Relaxed surfaces of NaBiTiO4 (P2/c)

Miller indices refer to the conventional cell with roughly a = 13.0 Å, b = 5.3 Å, c = 5.3 Å, beta = 88.5°. A slab's termination, or an adsorbate's site, needn't be the most stable one. Unless it was free, the lattice is the bulk crystal's, which may come from another functional.

A (100) slab (4 Bi, 4 Na, 16 O and 4 Ti atoms), relaxed in r2SCAN+rVV10:
28
Lattice="5.2875 0 0 0 5.3354 0 0 0 25.4832" pbc="T T F"
O 4.44 0.397 7.54
O 0.848 3.065 7.54
Bi 4.048 2.542 7.721
Bi 1.239 5.21 7.721
O 2.371 1.311 9.275
O 2.917 3.979 9.275
O 4.873 1.989 9.657
O 0.415 4.656 9.657
Ti 3.957 0.181 9.82
Ti 1.33 2.849 9.82
O 3.825 0.115 11.546
O 1.463 2.782 11.546
Na 1.379 0.205 11.658
Na 3.908 2.873 11.658
Na 3.908 0.113 13.825
Na 1.379 2.781 13.825
O 1.463 0.204 13.938
O 3.825 2.872 13.938
Ti 1.33 0.137 15.663
Ti 3.957 2.805 15.663
O 4.873 0.998 15.826
O 0.415 3.665 15.826
O 2.371 1.675 16.208
O 2.917 4.343 16.208
Bi 4.048 0.444 17.762
Bi 1.239 3.112 17.762
O 4.44 2.589 17.943
O 0.848 5.257 17.943

A (100) slab (8 Bi, 8 Na, 32 O and 8 Ti atoms), relaxed in r2SCAN+rVV10 with the first 28 atoms held:
56
Lattice="5.2875 0 0 0 5.3354 0 0 0 38.493" pbc="T T F"
Na 3.931 0.134 13.849
Na 1.356 2.802 13.849
O 1.427 0.18 13.907
O 3.861 2.848 13.907
Ti 1.349 0.14 15.63
Ti 3.939 2.808 15.63
O 4.944 1.068 15.889
O 0.344 3.735 15.889
O 2.406 1.657 16.141
O 2.881 4.324 16.141
Bi 4.053 0.438 17.789
Bi 1.234 3.105 17.789
O 4.393 2.605 18.073
O 0.895 5.273 18.073
O 4.393 0.699 20.42
O 0.895 3.367 20.42
Bi 1.234 0.2 20.704
Bi 4.053 2.867 20.704
O 2.406 1.648 22.352
O 2.881 4.316 22.352
O 4.944 2.237 22.604
O 0.344 4.905 22.604
Ti 3.939 0.497 22.863
Ti 1.349 3.165 22.863
Na 1.356 0.503 24.644
O 3.861 0.457 24.586
O 1.427 3.125 24.586
Na 3.931 3.171 24.644
O 4.439 0.392 7.544
O 0.848 3.059 7.544
Bi 4.048 2.536 7.727
Bi 1.239 5.204 7.727
O 2.371 1.306 9.285
O 2.917 3.973 9.285
O 4.874 1.982 9.662
O 0.413 4.65 9.662
Ti 3.957 0.176 9.828
Ti 1.33 2.844 9.828
O 3.828 0.111 11.553
Na 1.382 0.208 11.645
O 1.46 2.778 11.553
Na 3.906 2.876 11.645
Na 3.906 0.429 26.848
Na 1.382 3.097 26.848
O 1.46 0.527 26.94
O 3.828 3.194 26.94
Ti 1.33 0.461 28.665
Ti 3.957 3.129 28.665
O 4.874 1.323 28.831
O 0.413 3.99 28.831
O 2.371 1.999 29.208
O 2.917 4.667 29.208
Bi 4.048 0.769 30.766
Bi 1.239 3.437 30.766
O 0.848 0.245 30.949
O 4.439 2.913 30.949
